Relaxed structures: P-43m Cu3TaTe4(100) on Cmcm Sr2Ta2O7(010)

2 cells of Cu3TaTe4(100) on 3 of Sr2Ta2O7(010), with [010] along [001]; the film is strained by +0.4% and −3.7% in the plane and +1.2% along its normal. The learned potential PET-MAD placed the film on the substrate, for up to three pairs of terminations. DFT then relaxed up to 6 Å on each side of the interface, with the rest of the substrate held and the rest of the film rigid, and the same atoms of each slab alone.

The interface (24 Cu, 84 O, 24 Sr, 32 Ta and 32 Te atoms), relaxed in r2SCAN+rVV10:
196
Lattice="0 5.6893 0 -11.8646 0 0 0 0 64" pbc="T T F"
O -9.886 2.858 7.076
O -5.931 2.858 7.076
O -1.976 2.858 7.076
O -9.887 5.657 7.088
O -5.932 5.657 7.088
O -1.977 5.657 7.088
Sr -7.91 4.257 7.581
Sr -3.955 4.257 7.581
Sr 0 4.257 7.581
Ta -9.885 1.418 8.194
Ta -5.931 1.418 8.194
Ta -1.976 1.418 8.194
O -7.909 1.422 8.558
O -3.954 1.422 8.558
O 0 1.422 8.558
O -9.888 0.03 9.925
O -5.933 0.03 9.925
O -1.978 0.03 9.925
O -9.89 2.824 9.916
O -5.935 2.824 9.916
O -1.98 2.824 9.916
Ta -9.882 4.268 11.149
Ta -5.928 4.268 11.149
Ta -1.973 4.268 11.149
Sr -11.859 1.424 11.161
Sr -7.904 1.424 11.161
Sr -3.95 1.424 11.161
O -7.91 4.267 11.357
O -3.955 4.267 11.357
O 0 4.267 11.357
O -9.887 0 12.639
O -5.932 0 12.639
O -1.977 0 12.639
O -9.887 2.845 12.639
O -5.932 2.845 12.639
O -1.977 2.845 12.639
O -7.91 1.422 13.92
O -3.955 1.422 13.92
O 0 1.422 13.92
Ta -9.887 1.422 14.135
Ta -5.932 1.422 14.135
Ta -1.977 1.422 14.135
Sr -7.91 4.267 14.094
Sr -3.955 4.267 14.094
Sr 0 4.267 14.094
O -9.887 2.893 15.344
O -5.932 2.893 15.344
O -1.977 2.893 15.344
O -9.887 5.641 15.344
O -5.932 5.641 15.344
O -1.977 5.641 15.344
O -7.91 4.267 16.703
O -3.955 4.267 16.703
O 0 4.267 16.703
Ta -9.887 4.267 16.989
Ta -5.932 4.267 16.989
Ta -1.977 4.267 16.989
O -9.887 2.907 18.261
O -5.932 2.907 18.261
O -1.977 2.907 18.261
O -9.887 5.627 18.261
O -5.932 5.627 18.261
O -1.977 5.627 18.261
Sr -7.91 1.422 18.427
Sr -3.955 1.422 18.427
Sr 0 1.422 18.427
Sr -9.887 4.267 20.443
Sr -5.932 4.267 20.443
Sr -1.977 4.267 20.443
O -7.91 0.062 20.609
O -3.955 0.062 20.609
O 0 0.062 20.609
O -7.91 2.783 20.609
O -3.955 2.783 20.609
O 0 2.783 20.609
Ta -7.91 1.422 21.88
Ta -3.955 1.422 21.88
Ta 0 1.422 21.88
O -9.887 1.422 22.167
O -5.932 1.422 22.167
O -1.977 1.422 22.167
O -7.91 0.048 23.526
O -3.955 0.048 23.526
O 0 0.048 23.526
O -7.91 2.796 23.526
O -3.955 2.796 23.526
O 0 2.796 23.526
Ta -7.91 4.267 24.734
Ta -3.955 4.267 24.734
Ta 0 4.267 24.734
Sr -9.887 1.422 24.776
Sr -5.932 1.422 24.776
Sr -1.977 1.422 24.776
O -9.887 4.267 24.95
O -5.932 4.267 24.95
O -1.977 4.267 24.95
O -7.91 0 26.231
O -3.955 0 26.231
O 0 0 26.231
O -7.91 2.845 26.231
O -3.955 2.845 26.231
O 0 2.845 26.231
O -9.877 1.413 27.506
O -5.942 1.436 27.511
O -1.976 1.397 27.545
Ta -7.912 1.418 27.704
Ta -3.951 1.415 27.731
Ta 0.001 1.411 27.737
Sr -9.906 4.264 27.708
Sr -5.916 4.259 27.701
Sr -1.973 4.258 27.688
O -11.807 2.909 28.902
O -7.924 2.927 28.904
O -3.993 2.906 28.901
O -7.887 0.038 29.021
O -11.782 5.671 28.965
O -4.064 5.684 28.975
O -1.982 4.294 30.219
O -5.928 4.174 30.319
O -9.883 4.26 30.359
Ta -7.906 4.16 30.631
Ta -0.056 4.2 30.649
Ta -3.907 4.204 30.65
Sr -5.84 1.351 31.074
Sr -9.965 1.3 31.281
O -7.915 2.696 31.702
O -3.884 2.736 31.736
O -0.076 2.728 31.731
O -7.839 5.607 31.848
O -3.977 5.6 31.834
O -0.028 5.591 31.835
Sr -1.994 1.271 32.405
Cu -7.415 5.61 33.694
Te -5.676 1.339 34.815
Te -2.72 4.118 34.794
Te -11.533 1.339 34.967
Te -8.833 4 34.952
Cu -7.186 2.68 36.429
Cu -1.278 2.705 36.43
Ta -7.215 5.531 36.42
Cu -4.223 5.514 36.364
Ta -1.247 5.543 36.444
Cu -10.163 5.526 36.535
Te -2.839 1.336 37.963
Te -8.718 1.351 38.01
Te -11.61 4.029 38.026
Te -5.645 4.055 37.961
Cu -7.203 5.539 39.417
Cu -1.271 5.539 39.417
Te -11.586 1.337 40.853
Te -5.654 1.337 40.853
Te -8.748 4.051 40.854
Te -2.816 4.051 40.854
Cu -7.204 2.691 42.409
Cu -1.272 2.691 42.409
Cu -10.168 5.539 42.408
Ta -7.2 5.537 42.408
Cu -4.236 5.539 42.408
Ta -1.268 5.537 42.408
Te -8.751 1.335 43.96
Te -2.819 1.335 43.96
Te -11.586 4.047 43.963
Te -5.654 4.047 43.963
Cu -7.203 5.539 45.396
Cu -1.271 5.539 45.396
Te -11.586 1.337 46.832
Te -5.654 1.337 46.832
Te -8.748 4.051 46.833
Te -2.816 4.051 46.833
Cu -7.204 2.691 48.388
Cu -1.272 2.691 48.388
Cu -10.168 5.539 48.387
Ta -7.2 5.537 48.387
Cu -4.236 5.539 48.387
Ta -1.268 5.537 48.387
Te -8.751 1.335 49.939
Te -2.819 1.335 49.939
Te -11.586 4.047 49.941
Te -5.654 4.047 49.941
Cu -7.203 5.539 51.375
Cu -1.271 5.539 51.375
Te -11.586 1.345 52.791
Te -5.651 1.34 52.802
Te -8.751 4.041 52.802
Te -2.813 4.038 52.793
Ta -1.265 5.535 54.319
Cu -7.205 2.685 54.378
Cu -1.269 2.689 54.358
Ta -7.197 5.532 54.375
Cu -4.256 5.488 54.357
Cu -10.137 5.588 54.357
Te -2.874 1.371 55.897
Te -11.524 4.007 55.896
Te -8.694 1.292 55.962
Te -5.698 4.075 55.953
Cu -1.271 5.529 56.965

The strained slab of P-43m Cu3TaTe4(100) alone (24 Cu, 8 Ta and 32 Te atoms), relaxed in r2SCAN+rVV10:
64
Lattice="0 5.6893 0 -11.8646 0 0 0 0 38.4" pbc="T T F"
Cu -7.197 5.528 7.652
Te -11.632 1.287 8.64
Te -2.758 4.076 8.64
Te -5.58 1.365 8.711
Te -8.811 3.999 8.712
Cu -7.196 2.682 10.237
Cu -1.262 2.682 10.218
Cu -4.199 5.476 10.246
Ta -1.263 5.526 10.222
Cu -10.19 5.577 10.247
Ta -7.196 5.527 10.277
Te -8.741 1.339 11.804
Te -2.809 1.333 11.791
Te -11.58 4.031 11.791
Te -5.649 4.026 11.803
Cu -7.195 5.526 13.221
Cu -1.263 5.526 13.221
Te -11.578 1.323 14.657
Te -5.646 1.323 14.657
Te -8.74 4.038 14.657
Te -2.808 4.038 14.657
Cu -7.196 2.678 16.213
Cu -1.263 2.678 16.213
Cu -10.16 5.526 16.212
Ta -7.192 5.524 16.212
Cu -4.228 5.526 16.212
Ta -1.259 5.524 16.212
Te -8.743 1.322 17.764
Te -2.811 1.322 17.764
Te -11.578 4.034 17.766
Te -5.646 4.034 17.766
Cu -7.195 5.526 19.2
Cu -1.263 5.526 19.2
Te -11.578 1.323 20.636
Te -5.646 1.323 20.636
Te -8.74 4.038 20.636
Te -2.808 4.038 20.636
Cu -7.196 2.678 22.192
Cu -1.263 2.678 22.192
Cu -10.16 5.526 22.191
Ta -7.192 5.524 22.19
Cu -4.228 5.526 22.191
Ta -1.259 5.524 22.19
Te -8.743 1.322 23.743
Te -2.811 1.322 23.743
Te -11.578 4.034 23.745
Te -5.646 4.034 23.745
Cu -7.195 5.526 25.178
Cu -1.263 5.526 25.178
Te -11.578 1.332 26.595
Te -5.643 1.327 26.606
Te -8.742 4.027 26.605
Te -2.805 4.024 26.597
Ta -1.256 5.522 28.122
Cu -7.197 2.672 28.181
Cu -1.261 2.676 28.162
Ta -7.189 5.518 28.179
Cu -4.248 5.475 28.161
Cu -10.129 5.574 28.16
Te -2.865 1.357 29.7
Te -11.515 3.994 29.7
Te -8.686 1.278 29.765
Te -5.69 4.061 29.757
Cu -1.263 5.516 30.768
